Relaxed structures from a DFT study of these cases:
- the reaction SiMe3(NMe2) → C5H14NSi* + H* (by C-H scission; SiMe3(NMe2) = (dimethylamino)trimethylsilane) on bare Cu(111)
- the reaction SiMe3(NMe2) → SiMe3* + NMe2* (SiMe3(NMe2) = (dimethylamino)trimethylsilane) on bare Cu(111)
- (dimethylamino)trimethylsilane adsorbed on bare Cu(111)

They can include metastable forms and reference structures, such as a clean host or a free molecule. Learned potentials proposed many of the starting structures, and made any amorphous part.

A slab (C5Cu64H15NSi), relaxed in r2SCAN+rVV10 with the first 32 atoms held:
86
Lattice="10.07 0 0 -5.035 8.7209 0 0 0 27.5" pbc="T T F"
Cu 0 1.454 6
Cu 2.518 1.454 6
Cu 5.035 1.454 6
Cu 7.552 1.454 6
Cu -1.259 3.634 6
Cu 1.259 3.634 6
Cu 3.776 3.634 6
Cu 6.294 3.634 6
Cu -2.518 5.814 6
Cu 0 5.814 6
Cu 2.518 5.814 6
Cu 5.035 5.814 6
Cu -3.776 7.994 6
Cu -1.259 7.994 6
Cu 1.259 7.994 6
Cu 3.776 7.994 6
Cu 1.259 0.727 8.056
Cu 3.776 0.727 8.056
Cu 6.294 0.727 8.056
Cu 8.811 0.727 8.056
Cu 0 2.907 8.056
Cu 2.518 2.907 8.056
Cu 5.035 2.907 8.056
Cu 7.552 2.907 8.056
Cu -1.259 5.087 8.056
Cu 1.259 5.087 8.056
Cu 3.776 5.087 8.056
Cu 6.294 5.087 8.056
Cu -2.518 7.267 8.056
Cu 0 7.267 8.056
Cu 2.518 7.267 8.056
Cu 5.035 7.267 8.056
Cu 2.506 0.002 10.09
Cu 5.026 0.006 10.09
Cu 7.547 0.001 10.087
Cu 10.062 0.004 10.089
Cu 1.249 2.188 10.093
Cu 3.767 2.185 10.097
Cu 6.286 2.185 10.096
Cu 8.806 2.187 10.093
Cu -0.008 4.389 10.143
Cu 2.51 4.363 10.093
Cu 5.026 4.367 10.095
Cu 7.544 4.363 10.095
Cu -1.248 6.533 10.142
Cu 1.231 6.533 10.139
Cu 3.768 6.546 10.092
Cu 6.286 6.546 10.093
Cu -0.008 1.453 12.123
Cu 2.506 1.459 12.13
Cu 5.024 1.464 12.133
Cu 7.542 1.455 12.122
Cu -1.278 3.631 12.12
Cu 1.259 3.631 12.122
Cu 3.772 3.638 12.133
Cu 6.275 3.637 12.129
Cu -2.547 5.813 12.119
Cu 2.527 5.812 12.112
Cu 5.025 5.82 12.141
Cu -3.791 8 12.129
Cu -1.275 8.021 12.107
Cu 1.254 8.019 12.106
Cu 3.771 8 12.125
Cu -0.012 5.811 12.407
H -1.365 3.005 14.362
H -1.124 7.861 14.444
H 1.842 3.563 14.472
H 1.232 7.798 14.474
N 0.005 6.097 14.75
H 2.118 6.294 14.759
H -2.088 6.437 14.852
C 1.231 6.861 15.047
C -1.152 6.956 15.065
H 7.627 4.124 15.2
C -1.517 3.554 15.3
C 1.555 3.667 15.526
Si -0.042 4.595 15.742
H 1.445 2.654 15.924
H 2.389 4.144 16.047
H 8.4 2.805 16.083
H 1.3 7.127 16.112
H -1.144 7.277 16.116
C -0.215 5.074 17.548
H -1.202 5.479 17.777
H 0.534 5.797 17.878
H -0.085 4.176 18.157

A slab (C5Cu64H15NSi), relaxed in r2SCAN+rVV10 with the first 32 atoms held:
86
Lattice="10.07 0 0 -5.035 8.7209 0 0 0 27.5" pbc="T T F"
Cu 0 1.454 6
Cu 2.518 1.454 6
Cu 5.035 1.454 6
Cu 7.552 1.454 6
Cu -1.259 3.634 6
Cu 1.259 3.634 6
Cu 3.776 3.634 6
Cu 6.294 3.634 6
Cu -2.518 5.814 6
Cu 0 5.814 6
Cu 2.518 5.814 6
Cu 5.035 5.814 6
Cu -3.776 7.994 6
Cu -1.259 7.994 6
Cu 1.259 7.994 6
Cu 3.776 7.994 6
Cu 1.259 0.727 8.056
Cu 3.776 0.727 8.056
Cu 6.294 0.727 8.056
Cu 8.811 0.727 8.056
Cu 0 2.907 8.056
Cu 2.518 2.907 8.056
Cu 5.035 2.907 8.056
Cu 7.552 2.907 8.056
Cu -1.259 5.087 8.056
Cu 1.259 5.087 8.056
Cu 3.776 5.087 8.056
Cu 6.294 5.087 8.056
Cu -2.518 7.267 8.056
Cu 0 7.267 8.056
Cu 2.518 7.267 8.056
Cu 5.035 7.267 8.056
Cu 2.507 0.004 10.094
Cu 5.026 0.027 10.14
Cu 7.545 0.003 10.09
Cu 10.063 0.005 10.096
Cu 1.253 2.186 10.092
Cu 3.788 2.174 10.142
Cu 6.265 2.174 10.139
Cu 8.801 2.189 10.087
Cu -0.009 4.366 10.09
Cu 2.51 4.363 10.093
Cu 5.026 4.367 10.092
Cu 7.545 4.364 10.092
Cu -1.265 6.545 10.092
Cu 1.247 6.545 10.09
Cu 3.768 6.545 10.097
Cu 6.287 6.544 10.095
Cu -0.013 1.461 12.123
Cu 2.496 1.455 12.119
Cu 7.562 1.454 12.105
Cu -1.265 3.642 12.125
Cu 1.244 3.644 12.123
Cu 3.764 3.654 12.121
Cu 6.287 3.66 12.112
Cu -2.526 5.819 12.14
Cu -0.011 5.816 12.128
Cu 2.507 5.82 12.13
Cu 5.027 5.826 12.134
Cu -3.791 7.993 12.129
Cu -1.282 7.986 12.116
Cu 1.263 7.986 12.109
Cu 3.772 7.998 12.134
Cu 5.013 1.463 12.4
H 1.828 1.642 14.395
H 1.272 8.262 14.449
H 7.332 1.662 14.479
H 3.853 4.166 14.478
N 5.256 1.354 14.743
H 6.402 3.141 14.751
H -0.438 8.059 14.852
C 6.497 2.094 15.045
H 2.375 0.118 15.095
C 0.452 8.654 15.065
C 2.288 1.191 15.283
C 3.825 3.853 15.529
Si 3.899 2.005 15.731
H 2.884 4.224 15.943
H 4.643 4.362 16.046
H 1.582 1.327 16.108
H 6.757 2.038 16.112
H 0.737 8.519 16.118
C 4.236 1.618 17.536
H 4.133 0.554 17.758
H 5.222 1.942 17.874
H 3.497 2.147 18.144

A slab (C5Cu64H15NSi), relaxed in r2SCAN+rVV10 with the first 32 atoms held:
86
Lattice="10.07 0 0 -5.035 8.7209 0 0 0 27.5" pbc="T T F"
Cu 0 1.454 6
Cu 2.518 1.454 6
Cu 5.035 1.454 6
Cu 7.552 1.454 6
Cu -1.259 3.634 6
Cu 1.259 3.634 6
Cu 3.776 3.634 6
Cu 6.294 3.634 6
Cu -2.518 5.814 6
Cu 0 5.814 6
Cu 2.518 5.814 6
Cu 5.035 5.814 6
Cu -3.776 7.994 6
Cu -1.259 7.994 6
Cu 1.259 7.994 6
Cu 3.776 7.994 6
Cu 1.259 0.727 8.056
Cu 3.776 0.727 8.056
Cu 6.294 0.727 8.056
Cu 8.811 0.727 8.056
Cu 0 2.907 8.056
Cu 2.518 2.907 8.056
Cu 5.035 2.907 8.056
Cu 7.552 2.907 8.056
Cu -1.259 5.087 8.056
Cu 1.259 5.087 8.056
Cu 3.776 5.087 8.056
Cu 6.294 5.087 8.056
Cu -2.518 7.267 8.056
Cu 0 7.267 8.056
Cu 2.518 7.267 8.056
Cu 5.035 7.267 8.056
Cu 2.509 0.006 10.092
Cu 5.027 0.007 10.092
Cu 1.251 2.181 10.094
Cu 3.769 2.185 10.093
Cu 6.285 2.182 10.093
Cu 8.803 2.186 10.097
Cu -0.008 4.365 10.094
Cu 2.513 4.365 10.088
Cu 5.025 4.364 10.09
Cu 7.542 4.366 10.094
Cu -1.267 6.548 10.095
Cu 1.249 6.546 10.09
Cu 6.287 6.545 10.092
Cu 3.768 6.569 10.139
Cu 2.529 8.714 10.141
Cu 5.007 8.713 10.142
Cu -0.008 1.469 12.12
Cu 2.514 1.459 12.127
Cu 5.021 1.46 12.131
Cu 7.537 1.47 12.123
Cu -1.271 3.647 12.126
Cu 1.25 3.642 12.122
Cu 3.766 3.637 12.131
Cu 6.284 3.639 12.129
Cu -2.521 5.818 12.132
Cu -0.017 5.818 12.129
Cu 2.496 5.805 12.104
Cu 5.038 5.804 12.108
Cu -3.766 7.999 12.117
Cu -1.269 8.001 12.141
Cu 1.229 8 12.111
Cu 3.769 8.009 12.404
H 0.04 2.191 14.395
H 4.893 5.967 14.448
H 6.946 1.541 14.469
H 2.534 6.029 14.469
H 1.647 7.53 14.769
N 3.761 7.729 14.752
H -4.216 7.392 14.863
C 2.536 6.961 15.049
H 1.147 1.002 15.085
C 4.918 6.872 15.071
C 0.235 1.573 15.28
C 7.234 1.432 15.522
Si 8.841 0.517 15.733
H 7.334 2.442 15.928
H 6.406 0.942 16.04
H 0.446 2.262 16.105
H 4.906 6.548 16.121
H 2.471 6.685 16.112
C 9.024 0.046 17.54
H 4.977 8.361 17.767
H 3.241 8.045 17.875
H 8.897 0.946 18.148

A slab (C5Cu64H15NSi), relaxed in r2SCAN+rVV10 with the first 32 atoms held:
86
Lattice="10.07 0 0 -5.035 8.7209 0 0 0 27.5" pbc="T T F"
Cu 0 1.454 6
Cu 2.518 1.454 6
Cu 5.035 1.454 6
Cu 7.552 1.454 6
Cu -1.259 3.634 6
Cu 1.259 3.634 6
Cu 3.776 3.634 6
Cu 6.294 3.634 6
Cu -2.518 5.814 6
Cu 0 5.814 6
Cu 2.518 5.814 6
Cu 5.035 5.814 6
Cu -3.776 7.994 6
Cu -1.259 7.994 6
Cu 1.259 7.994 6
Cu 3.776 7.994 6
Cu 1.259 0.727 8.056
Cu 3.776 0.727 8.056
Cu 6.294 0.727 8.056
Cu 8.811 0.727 8.056
Cu 0 2.907 8.056
Cu 2.518 2.907 8.056
Cu 5.035 2.907 8.056
Cu 7.552 2.907 8.056
Cu -1.259 5.087 8.056
Cu 1.259 5.087 8.056
Cu 3.776 5.087 8.056
Cu 6.294 5.087 8.056
Cu -2.518 7.267 8.056
Cu 0 7.267 8.056
Cu 2.518 7.267 8.056
Cu 5.035 7.267 8.056
Cu 2.51 0.002 10.091
Cu 5.028 0.026 10.141
Cu 7.546 0.004 10.097
Cu 10.065 0.005 10.093
Cu 1.252 2.186 10.088
Cu 3.79 2.171 10.14
Cu 6.266 2.172 10.142
Cu 8.801 2.186 10.093
Cu -0.007 4.364 10.093
Cu 2.509 4.362 10.087
Cu 5.029 4.365 10.091
Cu 7.547 4.363 10.092
Cu -1.264 6.543 10.091
Cu 1.249 6.546 10.093
Cu 3.769 6.544 10.094
Cu 6.29 6.543 10.095
Cu -0.009 1.459 12.128
Cu 2.488 1.456 12.106
Cu 7.555 1.457 12.124
Cu -1.265 3.643 12.131
Cu 1.248 3.641 12.128
Cu 3.76 3.657 12.106
Cu 6.294 3.654 12.114
Cu -2.526 5.818 12.14
Cu -0.011 5.814 12.128
Cu 2.511 5.817 12.123
Cu 5.029 5.826 12.129
Cu -3.79 7.994 12.13
Cu -1.277 7.982 12.115
Cu 1.258 7.991 12.122
Cu 3.775 7.997 12.126
Cu 5.033 1.45 12.404
H 2.699 1.479 14.443
H 1.765 7.568 14.406
H 8.018 1.712 14.463
H 3.901 3.494 14.469
N 4.79 1.596 14.75
H 5.644 3.54 14.763
H -1.567 8.658 14.837
C 4.716 3.039 15.047
C 3.474 1.005 15.06
H 0.237 7.218 15.218
C 1.196 7.73 15.33
C 7.686 1.713 15.508
Si 6.074 0.817 15.744
H 7.65 2.752 15.842
H 3.197 1.159 16.112
H 8.462 1.203 16.087
H 4.51 3.23 16.111
H 1.747 7.23 16.133
C 5.589 0.945 17.553
H 4.71 0.345 17.794
H 5.399 1.971 17.876
H 6.416 0.564 18.159

A slab (C5Cu64H15NSi), relaxed in r2SCAN+rVV10 with the first 32 atoms held:
86
Lattice="10.07 0 0 -5.035 8.7209 0 0 0 27.5" pbc="T T F"
Cu 0 1.454 6
Cu 2.518 1.454 6
Cu 5.035 1.454 6
Cu 7.552 1.454 6
Cu -1.259 3.634 6
Cu 1.259 3.634 6
Cu 3.776 3.634 6
Cu 6.294 3.634 6
Cu -2.518 5.814 6
Cu 0 5.814 6
Cu 2.518 5.814 6
Cu 5.035 5.814 6
Cu -3.776 7.994 6
Cu -1.259 7.994 6
Cu 1.259 7.994 6
Cu 3.776 7.994 6
Cu 1.259 0.727 8.056
Cu 3.776 0.727 8.056
Cu 6.294 0.727 8.056
Cu 8.811 0.727 8.056
Cu 0 2.907 8.056
Cu 2.518 2.907 8.056
Cu 5.035 2.907 8.056
Cu 7.552 2.907 8.056
Cu -1.259 5.087 8.056
Cu 1.259 5.087 8.056
Cu 3.776 5.087 8.056
Cu 6.294 5.087 8.056
Cu -2.518 7.267 8.056
Cu 0 7.267 8.056
Cu 2.518 7.267 8.056
Cu 5.035 7.267 8.056
Cu 2.51 0.005 10.096
Cu 5.029 0.005 10.095
Cu 7.545 0.005 10.092
Cu 10.058 0.004 10.088
Cu -1.267 2.208 10.139
Cu 1.252 2.185 10.09
Cu 3.769 2.186 10.097
Cu 6.284 2.185 10.092
Cu -2.505 4.354 10.143
Cu -0.028 4.356 10.14
Cu 2.51 4.369 10.089
Cu 5.03 4.365 10.093
Cu -1.268 6.547 10.094
Cu 1.251 6.545 10.093
Cu 3.768 6.546 10.09
Cu 6.287 6.542 10.093
Cu 0.004 1.446 12.105
Cu 7.528 1.448 12.114
Cu 2.512 1.458 12.135
Cu 5.02 1.456 12.133
Cu 1.269 3.636 12.106
Cu 3.767 3.642 12.132
Cu 6.271 3.635 12.121
Cu -2.529 5.832 12.123
Cu -0.008 5.84 12.117
Cu 2.509 5.824 12.127
Cu 5.017 5.821 12.123
Cu -3.788 8.003 12.123
Cu -1.267 8.008 12.131
Cu 1.249 8.001 12.14
Cu 3.764 7.997 12.126
Cu -1.277 3.646 12.409
H -3.298 6.083 14.399
H -0.046 1.656 14.477
H 5.933 2.97 14.495
H 1.048 3.741 14.456
N -1.036 3.506 14.749
H 8.283 1.521 14.762
H 0.191 5.236 14.849
C -0.888 2.069 15.049
C 0.243 4.168 15.069
H -1.754 6.556 15.111
C -2.668 5.986 15.291
C 6.178 3.167 15.545
Si -2.363 4.208 15.743
H 5.324 3.697 15.976
H -0.68 1.892 16.114
H 6.264 2.203 16.051
H 0.519 4.026 16.123
H -3.204 6.473 16.113
C -1.846 4.169 17.546
H -1.063 4.897 17.768
H -1.502 3.188 17.88
H 7.357 4.432 18.159

A slab (C5Cu64H15NSi), relaxed in r2SCAN+rVV10 with the first 32 atoms held:
86
Lattice="10.07 0 0 -5.035 8.7209 0 0 0 27.5" pbc="T T F"
Cu 0 1.454 6
Cu 2.518 1.454 6
Cu 5.035 1.454 6
Cu 7.552 1.454 6
Cu -1.259 3.634 6
Cu 1.259 3.634 6
Cu 3.776 3.634 6
Cu 6.294 3.634 6
Cu -2.518 5.814 6
Cu 0 5.814 6
Cu 2.518 5.814 6
Cu 5.035 5.814 6
Cu -3.776 7.994 6
Cu -1.259 7.994 6
Cu 1.259 7.994 6
Cu 3.776 7.994 6
Cu 1.259 0.727 8.056
Cu 3.776 0.727 8.056
Cu 6.294 0.727 8.056
Cu 8.811 0.727 8.056
Cu 0 2.907 8.056
Cu 2.518 2.907 8.056
Cu 5.035 2.907 8.056
Cu 7.552 2.907 8.056
Cu -1.259 5.087 8.056
Cu 1.259 5.087 8.056
Cu 3.776 5.087 8.056
Cu 6.294 5.087 8.056
Cu -2.518 7.267 8.056
Cu 0 7.267 8.056
Cu 2.518 7.267 8.056
Cu 5.035 7.267 8.056
Cu 2.513 0.006 10.094
Cu 5.029 0.003 10.091
Cu 7.547 0.028 10.14
Cu 10.065 0.005 10.096
Cu 1.25 2.187 10.093
Cu 3.772 2.188 10.088
Cu 6.309 2.174 10.14
Cu 8.786 2.174 10.141
Cu -2.522 4.367 10.092
Cu -0.004 4.364 10.091
Cu 2.513 4.365 10.093
Cu 5.029 4.364 10.09
Cu -1.262 6.544 10.095
Cu 1.255 6.544 10.092
Cu 3.768 6.547 10.093
Cu 6.288 6.543 10.094
Cu 0.005 1.457 12.121
Cu 2.515 1.46 12.122
Cu 5.01 1.457 12.106
Cu 1.256 3.645 12.128
Cu 3.769 3.642 12.131
Cu -1.256 3.656 12.116
Cu 6.281 3.658 12.109
Cu -2.522 5.826 12.131
Cu -0.006 5.819 12.14
Cu 2.509 5.816 12.131
Cu 5.029 5.819 12.129
Cu -3.776 7.994 12.125
Cu -1.27 7.995 12.129
Cu 1.242 7.984 12.112
Cu 3.777 7.99 12.121
Cu 7.556 1.455 12.405
H 0.628 1.162 14.374
H 5.228 1.388 14.472
H 6.369 3.45 14.453
H 3.592 7.424 14.467
N 7.316 1.581 14.75
H 1.036 8.582 14.765
H -1.982 3.556 14.853
C 6.034 0.915 15.049
C 7.166 3.013 15.07
H 0.198 2.675 15.177
C 0.217 1.589 15.297
C 3.586 7.728 15.521
Si 8.635 0.854 15.737
H 2.721 7.258 15.994
H 4.487 7.305 15.976
H 5.767 0.996 16.113
H 0.929 1.356 16.096
H 6.89 3.167 16.122
C 8.315 1.243 17.545
H 8.454 2.301 17.774
H 7.317 0.951 17.88
H 9.034 0.683 18.149

A slab (C5Cu64H15NSi), relaxed in r2SCAN+rVV10 with the first 32 atoms held:
86
Lattice="10.07 0 0 -5.035 8.7209 0 0 0 27.5" pbc="T T F"
Cu 0 1.454 6
Cu 2.518 1.454 6
Cu 5.035 1.454 6
Cu 7.552 1.454 6
Cu -1.259 3.634 6
Cu 1.259 3.634 6
Cu 3.776 3.634 6
Cu 6.294 3.634 6
Cu -2.518 5.814 6
Cu 0 5.814 6
Cu 2.518 5.814 6
Cu 5.035 5.814 6
Cu -3.776 7.994 6
Cu -1.259 7.994 6
Cu 1.259 7.994 6
Cu 3.776 7.994 6
Cu 1.259 0.727 8.056
Cu 3.776 0.727 8.056
Cu 6.294 0.727 8.056
Cu 8.811 0.727 8.056
Cu 0 2.907 8.056
Cu 2.518 2.907 8.056
Cu 5.035 2.907 8.056
Cu 7.552 2.907 8.056
Cu -1.259 5.087 8.056
Cu 1.259 5.087 8.056
Cu 3.776 5.087 8.056
Cu 6.294 5.087 8.056
Cu -2.518 7.267 8.056
Cu 0 7.267 8.056
Cu 2.518 7.267 8.056
Cu 5.035 7.267 8.056
Cu 2.514 0.003 10.089
Cu 5.03 0.004 10.077
Cu 7.548 0.024 10.107
Cu 10.063 0.002 10.091
Cu 1.245 2.184 10.091
Cu 3.766 2.207 10.129
Cu 6.289 2.208 10.111
Cu 8.808 2.184 10.08
Cu -0.019 4.358 10.105
Cu 2.532 4.356 10.125
Cu 7.534 4.362 10.1
Cu -1.265 6.545 10.08
Cu 1.254 6.545 10.076
Cu 3.788 6.528 10.113
Cu 6.277 6.534 10.106
Cu 5.026 4.34 10.162
Cu 0.002 1.441 12.121
Cu 2.49 1.441 12.117
Cu 5.022 1.421 12.077
Cu 1.231 3.633 12.115
Cu -0.01 5.824 12.117
Cu 2.48 5.842 12.095
Cu -2.486 5.861 12.102
Cu -3.783 8.002 12.128
Cu -1.264 8.001 12.125
Cu 1.25 8.005 12.113
Cu 3.775 7.998 12.113
Cu 7.551 1.459 12.164
Cu -1.255 3.638 12.163
Cu 5.049 5.798 12.199
Cu 3.71 3.625 12.313
Cu 6.294 3.688 12.287
H 7.638 2.859 13.116
C 5.269 4.536 14.025
H 5.221 1.904 14.173
H 5.068 5.593 14.264
H 2.143 6.399 14.327
N 4.123 3.701 14.431
H 0.811 3.673 14.642
H 6.175 4.271 14.582
C 4.578 2.391 14.922
H 3.726 1.735 15.105
C 2.645 6.215 15.286
H 3.536 6.845 15.32
H 1.528 2.366 15.583
C 1.379 3.447 15.552
Si 2.967 4.414 15.614
H 5.176 2.494 15.836
H 1.961 6.571 16.064
H 0.752 3.722 16.406
C 3.749 4.282 17.312
H 4.761 4.695 17.318
H 3.801 3.255 17.677
H 3.159 4.856 18.031

A slab (C5Cu64H15NSi), relaxed in r2SCAN+rVV10 with the first 32 atoms held:
86
Lattice="10.07 0 0 -5.035 8.7209 0 0 0 27.5" pbc="T T F"
Cu 0 1.454 6
Cu 2.518 1.454 6
Cu 5.035 1.454 6
Cu 7.552 1.454 6
Cu -1.259 3.634 6
Cu 1.259 3.634 6
Cu 3.776 3.634 6
Cu 6.294 3.634 6
Cu -2.518 5.814 6
Cu 0 5.814 6
Cu 2.518 5.814 6
Cu 5.035 5.814 6
Cu -3.776 7.994 6
Cu -1.259 7.994 6
Cu 1.259 7.994 6
Cu 3.776 7.994 6
Cu 1.259 0.727 8.056
Cu 3.776 0.727 8.056
Cu 6.294 0.727 8.056
Cu 8.811 0.727 8.056
Cu 0 2.907 8.056
Cu 2.518 2.907 8.056
Cu 5.035 2.907 8.056
Cu 7.552 2.907 8.056
Cu -1.259 5.087 8.056
Cu 1.259 5.087 8.056
Cu 3.776 5.087 8.056
Cu 6.294 5.087 8.056
Cu -2.518 7.267 8.056
Cu 0 7.267 8.056
Cu 2.518 7.267 8.056
Cu 5.035 7.267 8.056
Cu 2.502 0.01 10.084
Cu 7.55 0.002 10.093
Cu 10.061 0.005 10.092
Cu 3.769 2.18 10.078
Cu 6.312 2.17 10.116
Cu 8.809 2.181 10.094
Cu -2.52 4.367 10.085
Cu 0.014 4.356 10.115
Cu 2.509 4.365 10.13
Cu 5.031 4.366 10.078
Cu -1.272 6.548 10.08
Cu 1.27 6.53 10.115
Cu 6.278 6.549 10.084
Cu -0.007 8.719 10.084
Cu 1.236 2.207 10.166
Cu 3.742 6.547 10.166
Cu 2.528 1.439 12.112
Cu 5.044 1.437 12.116
Cu -1.277 3.642 12.1
Cu 3.844 3.594 12.071
Cu 6.313 3.633 12.116
Cu -2.54 5.821 12.125
Cu 5.054 5.811 12.112
Cu -0.073 5.856 12.073
Cu -3.774 7.993 12.113
Cu -1.276 8.01 12.125
Cu 1.243 8.005 12.099
Cu -0.026 1.441 12.197
Cu 7.576 1.439 12.197
Cu 3.774 8.023 12.196
Cu 1.259 3.636 12.287
Cu 2.518 5.812 12.286
N 1.877 4.732 13.868
H 3.705 3.669 14.176
H 0.049 5.797 14.171
Si 8.839 0.697 14.347
C 2.89 4.138 14.747
C 0.863 5.326 14.742
H 0.39 2.583 14.785
H 3.057 7.044 14.776
H 1.203 1.021 14.897
H 6.4 1.04 14.913
H 7.252 2.587 14.903
H 4.811 7.181 14.902
C 0.274 1.552 15.117
C 3.867 7.688 15.116
C 7.343 1.53 15.163
H 2.452 3.36 15.385
H 0.404 4.57 15.395
H 3.345 4.898 15.396
H 1.296 6.101 15.389
H 7.491 1.457 16.249
H 0.125 1.552 16.205
H 3.78 7.813 16.204
